Relaxed structures: Im-3m Ta(111) on P-3m1 TiS2(0001)

4 cells of Ta(111) on 7 of TiS2(0001), with [1-10] along [5-4-10]; the film is strained by −3.1% and −3.1% in the plane and +3.2% along its normal. The learned potential PET-MAD placed the film on the substrate, for up to three pairs of terminations. DFT then relaxed up to 6 Å on each side of the interface, with the rest of the substrate held and the rest of the film rigid, and the same atoms of each slab alone.

The interface (S56Ta52Ti28), relaxed in r2SCAN+rVV10:
136
Lattice="-1.7061 8.8651 0 -6.8243 -5.9101 0 0 0 46.08" pbc="T T F"
S -6.826 -1.976 6.599
S -3.414 -1.976 6.599
S -5.12 0.979 6.599
S -1.708 0.979 6.599
S -6.826 3.934 6.599
S -3.414 3.934 6.599
S -1.708 6.889 6.599
Ti -5.123 -2.968 8.01
Ti -6.829 -0.013 8.01
Ti -3.417 -0.013 8.01
Ti -5.123 2.942 8.01
Ti -1.711 2.942 8.01
Ti -3.417 5.897 8.01
Ti -1.711 8.852 8.01
S -6.826 -3.945 9.414
S -5.12 -0.99 9.414
S -1.708 -0.99 9.414
S -6.826 1.965 9.414
S -3.414 1.965 9.414
S -5.12 4.92 9.414
S -1.708 4.92 9.414
S -6.824 -1.97 12.324
S -3.412 -1.97 12.324
S -5.118 0.985 12.324
S -1.706 0.985 12.324
S -6.824 3.94 12.324
S -3.412 3.94 12.324
S -1.706 6.895 12.324
Ti -5.118 -2.955 13.731
Ti -6.824 0 13.731
Ti -3.412 0 13.731
Ti 0 0 13.731
Ti -5.118 2.955 13.731
Ti -1.706 2.955 13.731
Ti -3.412 5.91 13.731
S -6.824 -3.94 15.137
S -5.118 -0.985 15.137
S -1.706 -0.985 15.137
S -6.824 1.97 15.137
S -3.412 1.97 15.137
S -5.118 4.925 15.137
S -1.706 4.925 15.137
S -6.824 -1.97 18.048
S -3.412 -1.97 18.048
S -5.118 0.985 18.048
S -1.706 0.985 18.048
S -6.824 3.94 18.048
S -3.412 3.94 18.048
S -1.706 6.895 18.048
Ti -5.118 -2.955 19.455
Ti -6.824 0 19.455
Ti -3.412 0 19.455
Ti 0 0 19.455
Ti -5.118 2.955 19.455
Ti -1.706 2.955 19.455
Ti -3.412 5.91 19.455
S -6.824 -3.94 20.861
S -5.118 -0.985 20.861
S -1.706 -0.985 20.861
S -6.824 1.97 20.861
S -3.412 1.97 20.861
S -5.118 4.925 20.861
S -1.706 4.925 20.861
S -6.725 -1.95 23.737
S -1.741 0.901 23.721
S -3.467 4.027 23.726
S -3.408 -1.966 23.778
S -5.152 0.979 23.82
S -6.794 3.928 23.826
S -1.699 6.936 23.819
Ti -1.706 2.959 24.792
Ti -0.046 0.028 25.138
Ti -5.069 2.992 25.142
Ti -3.522 -0.111 25.246
Ti -6.813 -0.04 25.153
Ti -4.949 -2.976 25.263
Ti -3.446 6.063 25.25
S -6.857 -3.627 26.509
S -3.137 1.853 26.511
S -1.941 4.749 26.517
S -5.275 -0.934 26.782
S -1.589 -0.849 26.77
S -5.058 4.775 26.772
S -6.822 1.981 26.854
Ta -3.403 -1.965 27.918
Ta -6.867 -5.322 28.161
Ta -7.301 -0.293 28.163
Ta -4.605 2.71 28.154
Ta -6.011 -2.58 28.788
Ta -2.644 0.597 28.811
Ta -3.271 4.957 28.806
Ta -6.829 2 29.387
Ta -1.708 2.965 29.92
Ta -5.036 -0.008 29.974
Ta -6.008 4.522 29.983
Ta -2.603 7.319 29.989
Ta -6.886 -4.924 30.94
Ta -3.407 -1.964 30.876
Ta -4.246 2.539 30.938
Ta -7.622 -0.517 30.954
Ta -5.948 -2.477 31.88
Ta -2.596 0.496 31.87
Ta -3.391 4.973 31.884
Ta -6.813 1.992 32.095
Ta -5.104 -0.024 32.942
Ta -1.711 2.966 32.9
Ta -2.582 7.392 32.949
Ta -5.963 4.468 32.961
Ta -6.823 -4.9 33.907
Ta -3.411 -1.945 33.907
Ta -7.676 -0.468 33.907
Ta -4.264 2.487 33.907
Ta -5.969 -2.437 34.881
Ta -2.557 0.517 34.881
Ta -6.822 1.995 34.881
Ta -3.41 4.95 34.881
Ta -5.116 0.025 35.881
Ta -1.704 2.98 35.881
Ta -5.969 4.457 35.881
Ta -2.557 7.412 35.881
Ta -6.82 -4.899 36.807
Ta -3.408 -1.944 36.807
Ta -7.673 -0.466 36.807
Ta -4.261 2.489 36.807
Ta -5.964 -2.44 37.925
Ta -2.552 0.515 37.925
Ta -6.817 1.993 37.925
Ta -3.405 4.948 37.925
Ta -5.112 0.021 38.709
Ta -1.699 2.975 38.709
Ta -5.965 4.453 38.709
Ta -2.552 7.408 38.709
Ta -6.82 -4.901 39.521
Ta -3.408 -1.946 39.521
Ta -7.673 -0.469 39.521
Ta -4.261 2.486 39.521

The strained slab of Im-3m Ta(111) alone (Ta52), relaxed in r2SCAN+rVV10:
52
Lattice="-1.7061 8.8651 0 -6.8243 -5.9101 0 0 0 25.6" pbc="T T F"
Ta -6.844 -4.982 7.194
Ta -3.432 -2.027 7.194
Ta -7.697 -0.55 7.194
Ta -4.285 2.405 7.194
Ta -5.987 -2.508 7.953
Ta -2.575 0.447 7.953
Ta -6.84 1.924 7.953
Ta -3.428 4.879 7.953
Ta -5.137 -0.054 8.768
Ta -1.725 2.901 8.768
Ta -5.99 4.378 8.768
Ta -2.578 7.333 8.768
Ta -6.835 -4.957 9.895
Ta -3.423 -2.002 9.895
Ta -7.689 -0.524 9.895
Ta -4.276 2.431 9.895
Ta -5.981 -2.49 10.802
Ta -2.569 0.465 10.802
Ta -6.834 1.942 10.802
Ta -3.422 4.897 10.802
Ta -5.127 -0.028 11.791
Ta -1.715 2.927 11.791
Ta -5.981 4.405 11.791
Ta -2.568 7.36 11.791
Ta -6.821 -4.917 12.799
Ta -3.409 -1.962 12.799
Ta -7.674 -0.484 12.799
Ta -4.262 2.471 12.799
Ta -5.967 -2.454 13.773
Ta -2.555 0.501 13.773
Ta -6.82 1.978 13.773
Ta -3.408 4.933 13.773
Ta -5.114 0.008 14.772
Ta -1.702 2.963 14.772
Ta -5.967 4.441 14.772
Ta -2.555 7.396 14.772
Ta -6.818 -4.916 15.698
Ta -3.406 -1.961 15.698
Ta -7.671 -0.483 15.698
Ta -4.259 2.472 15.698
Ta -5.962 -2.457 16.817
Ta -2.55 0.498 16.817
Ta -6.815 1.976 16.817
Ta -3.403 4.931 16.817
Ta -5.11 0.004 17.6
Ta -1.697 2.959 17.6
Ta -5.963 4.436 17.6
Ta -2.55 7.391 17.6
Ta -6.818 -4.918 18.413
Ta -3.406 -1.963 18.413
Ta -7.672 -0.486 18.413
Ta -4.259 2.47 18.413
